Relaxed surfaces of FeCo4 (I4/m)

Miller indices refer to the conventional cell with roughly a = 6.4 Å, c = 2.8 Å. A slab's termination, or an adsorbate's site, needn't be the most stable one. Unless it was free, the lattice is the bulk crystal's, which may come from another functional.

A (310) slab (20 Co and 5 Fe atoms, net moment 49.7 μB), relaxed in RPBE:
25
Lattice="2.8328 0 0 1.4164 10.1115 0 0 0 22.2877" pbc="T T F"
Fe 1.416 4.026 6.902
Co 2.833 2.017 7.174
Co 2.833 6.04 7.163
Co 2.833 10.084 7.175
Co 1.416 8.034 7.271
Co 2.833 4.106 8.916
Fe 2.833 0.064 9.112
Co 1.416 2.091 9.132
Co 1.416 6.133 9.128
Co 2.833 8.189 9.238
Co 1.416 4.071 11.002
Fe 2.833 6.067 11.144
Co 2.833 10.104 11.117
Co 2.833 2.03 11.171
Co 1.416 8.063 11.285
Co 2.833 3.945 13.05
Fe 1.416 1.959 13.176
Co 1.416 6.001 13.16
Co 1.416 10.042 13.156
Co 2.833 8.028 13.372
Co 1.416 4.1 15.017
Co 1.416 0.005 15.114
Co 2.833 2.05 15.113
Co 2.833 6.094 15.125
Fe 1.416 8.108 15.386

A (310) slab with O added as an adsorbate (60 Co, 15 Fe and 1 O atoms, net moment 147.9 μB), relaxed in RPBE with the first 45 atoms held:
76
Lattice="8.4984 0 0 1.4164 10.1115 0 0 0 22.2877" pbc="T T F"
Fe 1.416 4.026 5.652
Fe 4.249 4.026 5.652
Fe 7.082 4.026 5.652
Co 2.833 2.017 5.924
Co 5.666 2.017 5.924
Co 8.498 2.017 5.924
Co 2.833 6.04 5.913
Co 5.666 6.04 5.913
Co 8.498 6.04 5.913
Co 2.833 10.084 5.925
Co 5.666 10.084 5.925
Co 8.498 10.084 5.925
Co 1.416 8.034 6.021
Co 4.249 8.034 6.021
Co 7.082 8.034 6.021
Co 2.833 4.106 7.666
Co 5.666 4.106 7.666
Co 8.498 4.106 7.666
Fe 2.833 0.064 7.862
Fe 5.666 0.064 7.862
Fe 8.498 0.064 7.862
Co 1.416 2.091 7.882
Co 4.249 2.091 7.882
Co 7.082 2.091 7.882
Co 1.416 6.133 7.878
Co 4.249 6.133 7.878
Co 7.082 6.133 7.878
Co 2.833 8.189 7.988
Co 5.666 8.189 7.988
Co 8.498 8.189 7.988
Co 1.416 4.071 9.752
Co 4.249 4.071 9.752
Co 7.082 4.071 9.752
Co 2.833 2.03 9.921
Co 5.666 2.03 9.921
Co 8.498 2.03 9.921
Fe 2.833 6.067 9.894
Fe 5.666 6.067 9.894
Fe 8.498 6.067 9.894
Co 2.833 10.104 9.867
Co 5.666 10.104 9.867
Co 8.498 10.104 9.867
Co 1.416 8.063 10.035
Co 4.249 8.063 10.035
Co 7.082 8.063 10.035
Co 2.837 3.929 11.794
Co 5.674 3.919 11.788
Co 8.485 3.923 11.79
Fe 1.416 1.943 11.927
Fe 4.253 1.931 11.914
Fe 7.077 1.923 11.913
Co 1.405 5.973 11.88
Co 4.262 5.977 11.879
Co 7.079 5.997 11.909
Co 1.447 10.012 11.927
Co 4.218 10.016 11.927
Co 7.081 9.988 11.884
Co 2.833 7.985 12.144
Co 5.629 8.007 12.134
Co 8.534 8.003 12.132
Co 4.279 0.004 13.835
Co 7.052 0.004 13.833
Co 2.854 2.063 13.846
Co 5.667 2.056 13.849
Co 8.473 2.065 13.844
Co 1.407 4.085 13.754
Co 4.267 4.089 13.753
Co 7.074 4.108 13.76
Co 2.835 6.04 13.812
Co 5.647 6.101 13.866
Co 8.514 6.091 13.862
Co 1.416 0.099 13.956
Fe 7.083 8.088 14.099
Fe 1.412 8.105 14.246
Fe 4.249 8.107 14.248
O 2.829 8.817 15.283

A (310) slab with O added as an adsorbate (60 Co, 15 Fe and 1 O atoms, net moment 148 μB), relaxed in RPBE with the first 45 atoms held:
76
Lattice="8.4984 0 0 1.4164 10.1115 0 0 0 22.2877" pbc="T T F"
Fe 1.416 4.026 5.652
Fe 4.249 4.026 5.652
Fe 7.082 4.026 5.652
Co 2.833 2.017 5.924
Co 5.666 2.017 5.924
Co 8.498 2.017 5.924
Co 2.833 6.04 5.913
Co 5.666 6.04 5.913
Co 8.498 6.04 5.913
Co 2.833 10.084 5.925
Co 5.666 10.084 5.925
Co 8.498 10.084 5.925
Co 1.416 8.034 6.021
Co 4.249 8.034 6.021
Co 7.082 8.034 6.021
Co 2.833 4.106 7.666
Co 5.666 4.106 7.666
Co 8.498 4.106 7.666
Fe 2.833 0.064 7.862
Fe 5.666 0.064 7.862
Fe 8.498 0.064 7.862
Co 1.416 2.091 7.882
Co 4.249 2.091 7.882
Co 7.082 2.091 7.882
Co 1.416 6.133 7.878
Co 4.249 6.133 7.878
Co 7.082 6.133 7.878
Co 2.833 8.189 7.988
Co 5.666 8.189 7.988
Co 8.498 8.189 7.988
Co 1.416 4.071 9.752
Co 4.249 4.071 9.752
Co 7.082 4.071 9.752
Co 2.833 2.03 9.921
Co 5.666 2.03 9.921
Co 8.498 2.03 9.921
Fe 2.833 6.067 9.894
Fe 5.666 6.067 9.894
Fe 8.498 6.067 9.894
Co 2.833 10.104 9.867
Co 5.666 10.104 9.867
Co 8.498 10.104 9.867
Co 1.416 8.063 10.035
Co 4.249 8.063 10.035
Co 7.082 8.063 10.035
Co 2.834 3.942 11.805
Co 5.667 3.943 11.786
Co 8.496 3.938 11.788
Fe 1.417 1.944 11.925
Fe 4.252 1.95 11.921
Fe 7.078 1.952 11.918
Co 1.436 6.003 11.919
Co 4.229 6.008 11.917
Co 7.082 6.003 11.891
Co 1.405 10.024 11.89
Co 4.259 10.024 11.892
Co 7.082 10.029 11.907
Co 2.831 8.03 12.143
Co 5.649 8.026 12.133
Co 8.516 8.024 12.132
Co 1.414 0.06 13.814
Co 1.393 4.076 13.75
Co 4.277 4.078 13.752
Co 7.077 4.081 13.758
Co 5.698 6.085 13.847
Co 8.465 6.081 13.849
Co 5.67 2.025 13.859
Co 2.843 2.057 13.858
Co 8.483 2.051 13.854
Co 5.656 10.104 13.857
Co 8.51 10.1 13.858
Co 2.834 5.989 13.951
Fe 7.083 8.114 14.116
Fe 1.412 8.099 14.238
Fe 4.254 8.1 14.236
O 2.833 7.396 15.274

A (310) slab (60 Co and 15 Fe atoms, net moment 147.4 μB), relaxed in RPBE with the first 45 atoms held:
75
Lattice="8.4984 0 0 1.4164 10.1115 0 0 0 22.2877" pbc="T T F"
Fe 1.416 4.026 5.652
Fe 4.249 4.026 5.652
Fe 7.082 4.026 5.652
Co 2.833 2.017 5.924
Co 5.666 2.017 5.924
Co 8.498 2.017 5.924
Co 2.833 6.04 5.913
Co 5.666 6.04 5.913
Co 8.498 6.04 5.913
Co 2.833 10.084 5.925
Co 5.666 10.084 5.925
Co 8.498 10.084 5.925
Co 1.416 8.034 6.021
Co 4.249 8.034 6.021
Co 7.082 8.034 6.021
Co 2.833 4.106 7.666
Co 5.666 4.106 7.666
Co 8.498 4.106 7.666
Fe 2.833 0.064 7.862
Fe 5.666 0.064 7.862
Fe 8.498 0.064 7.862
Co 1.416 2.091 7.882
Co 4.249 2.091 7.882
Co 7.082 2.091 7.882
Co 1.416 6.133 7.878
Co 4.249 6.133 7.878
Co 7.082 6.133 7.878
Co 2.833 8.189 7.988
Co 5.666 8.189 7.988
Co 8.498 8.189 7.988
Co 1.416 4.071 9.752
Co 4.249 4.071 9.752
Co 7.082 4.071 9.752
Co 2.833 2.03 9.921
Co 5.666 2.03 9.921
Co 8.498 2.03 9.921
Fe 2.833 6.067 9.894
Fe 5.666 6.067 9.894
Fe 8.498 6.067 9.894
Co 2.833 10.104 9.867
Co 5.666 10.104 9.867
Co 8.498 10.104 9.867
Co 1.416 8.063 10.035
Co 4.249 8.063 10.035
Co 7.082 8.063 10.035
Co 2.835 3.931 11.795
Co 5.667 3.933 11.795
Co 8.495 3.933 11.796
Fe 4.251 1.946 11.923
Fe 7.08 1.945 11.923
Fe 1.415 1.951 11.925
Co 1.417 5.988 11.904
Co 4.249 5.989 11.904
Co 7.081 5.995 11.909
Co 1.419 10.029 11.901
Co 4.246 10.03 11.901
Co 7.082 10.022 11.9
Co 2.833 8.016 12.13
Co 5.657 8.017 12.125
Co 8.507 8.016 12.125
Co 1.418 4.088 13.761
Co 4.25 4.09 13.761
Co 7.081 4.091 13.762
Co 2.835 2.037 13.857
Co 5.665 2.037 13.859
Co 8.495 2.038 13.857
Co 2.833 6.083 13.872
Co 5.662 6.084 13.872
Co 8.502 6.081 13.872
Co 2.832 10.101 13.859
Co 5.665 10.1 13.858
Co 8.5 10.1 13.857
Fe 1.417 8.095 14.145
Fe 4.248 8.096 14.146
Fe 7.082 8.093 14.133

A (310) slab (24 Co and 6 Fe atoms, net moment 63.5 μB), relaxed in r2SCAN:
30
Lattice="2.8088 0 0 1.4044 9.9559 0 0 0 24.1097" pbc="T T F"
Fe 1.404 3.998 6.999
Co 1.404 0.012 7.077
Co 2.809 1.994 7.17
Co 2.809 5.986 7.165
Co 1.404 7.966 7.159
Co 2.809 3.998 9.009
Fe 1.404 9.951 9.015
Co 1.404 2.007 9.068
Co 1.404 5.968 9.071
Co 2.809 7.967 9.086
Co 1.404 0.008 11.044
Co 2.809 1.985 11.056
Co 1.404 3.987 11.053
Fe 2.809 5.972 11.069
Co 1.404 7.966 11.069
Fe 1.404 1.993 13.041
Co 1.404 9.955 13.04
Co 2.809 3.978 13.057
Co 1.404 5.979 13.053
Co 2.809 7.956 13.066
Co 2.809 1.996 15.039
Co 2.809 5.958 15.041
Co 2.809 9.953 15.024
Co 1.404 3.967 15.101
Fe 1.404 7.969 15.095
Co 1.404 1.978 16.944
Co 1.404 5.971 16.939
Co 2.809 7.952 17.033
Co 1.404 9.954 16.95
Fe 2.809 3.967 17.11

A (121) slab (24 Co and 6 Fe atoms, net moment 63.1 μB), relaxed in r2SCAN:
30
Lattice="4.6686 0 0 1.2674 5.9974 0 0 0 24.094" pbc="T T F"
Fe 5.087 4.208 7.027
Co 3.412 0.631 7.133
Co 2.561 5.394 7.124
Co 0.848 1.775 7.156
Co 2.942 3.014 7.156
Co 1.671 3.604 9.044
Co 3.825 4.795 9.034
Fe 5.935 5.994 9.048
Co 2.123 1.191 9.073
Co 4.249 2.4 9.064
Co 5.09 4.194 11.049
Co 2.534 5.392 11.046
Co 3.397 0.598 11.055
Fe 0.845 1.792 11.06
Co 2.961 2.991 11.054
Co 2.113 1.189 13.045
Co 4.242 2.393 13.04
Fe 1.69 3.591 13.034
Co 3.806 4.786 13.039
Co 1.269 5.989 13.048
Co 0.864 1.779 15.05
Co 2.955 2.984 15.03
Co 5.08 4.193 15.021
Fe 2.536 5.387 15.046
Co 3.379 0.589 15.06
Co 4.261 2.37 16.938
Co 1.686 3.609 16.938
Co 3.791 4.753 16.961
Co 5.91 5.987 16.97
Fe 2.117 1.176 17.067

A (100) slab (32 Co and 8 Fe atoms, net moment 84.8 μB), relaxed in r2SCAN:
40
Lattice="2.8088 0 0 0 12.5933 0 0 0 26.7333" pbc="T T F"
Fe 0 0.004 7.16
Co 1.404 4.486 7.816
Co 1.404 10.772 7.79
Co 0 2.59 8.348
Co 0 8.818 8.357
Co 1.404 0.675 8.93
Co 1.404 6.912 8.924
Co 0 5.059 9.58
Co 0 11.349 9.624
Fe 1.404 3.139 10.211
Fe 1.404 9.442 10.187
Co 0 7.541 10.808
Co 0 1.266 10.866
Co 1.404 5.66 11.489
Co 1.404 11.963 11.502
Co 0 3.783 12.097
Co 0 10.075 12.106
Co 1.404 1.883 12.739
Co 1.404 8.183 12.715
Fe 0 6.299 13.351
Fe 0 12.591 13.383
Co 1.404 4.413 13.994
Co 1.404 10.707 14.018
Co 0 2.514 14.636
Co 0 8.815 14.627
Co 1.404 0.637 15.245
Co 1.404 6.927 15.231
Co 0 5.031 15.867
Co 0 11.349 15.926
Fe 1.404 3.158 16.523
Fe 1.404 9.448 16.546
Co 0 7.541 17.109
Co 0 1.237 17.153
Co 1.404 5.622 17.803
Co 1.404 11.978 17.809
Co 0 3.707 18.386
Co 0 10.072 18.376
Co 1.404 1.811 18.918
Co 1.404 8.118 18.943
Fe 0 6.293 19.573

A (210) slab (32 Co and 8 Fe atoms, net moment 84.5 μB), relaxed in r2SCAN:
40
Lattice="2.8088 0 0 0 14.0797 0 0 0 25.1163" pbc="T T F"
Co 0 12.891 7.22
Co 1.404 0.752 7.489
Fe 0 2.811 7.553
Co 1.404 4.759 7.97
Co 0 6.742 8.249
Co 1.404 8.737 8.483
Co 0 10.716 8.722
Fe 1.404 12.658 9.071
Co 0 0.574 9.374
Co 1.404 2.547 9.537
Co 0 4.505 9.857
Co 1.404 6.481 10.154
Fe 0 8.454 10.394
Co 1.404 10.431 10.705
Co 0 12.391 11.049
Co 1.404 0.272 11.328
Co 0 2.264 11.569
Fe 1.404 4.224 11.828
Co 0 6.203 12.117
Co 1.404 8.186 12.406
Co 0 10.118 12.71
Co 1.404 12.1 13
Fe 0 0 13.289
Co 1.404 1.96 13.547
Co 0 3.952 13.789
Co 1.404 5.912 14.068
Co 0 7.873 14.412
Fe 1.404 9.849 14.723
Co 0 11.823 14.962
Co 1.404 13.799 15.26
Co 0 1.677 15.579
Co 1.404 3.65 15.742
Fe 0 5.645 16.046
Co 1.404 7.588 16.394
Co 0 9.566 16.633
Co 1.404 11.562 16.867
Co 0 13.545 17.146
Fe 1.404 1.413 17.564
Co 0 3.472 17.627
Co 1.404 5.412 17.896
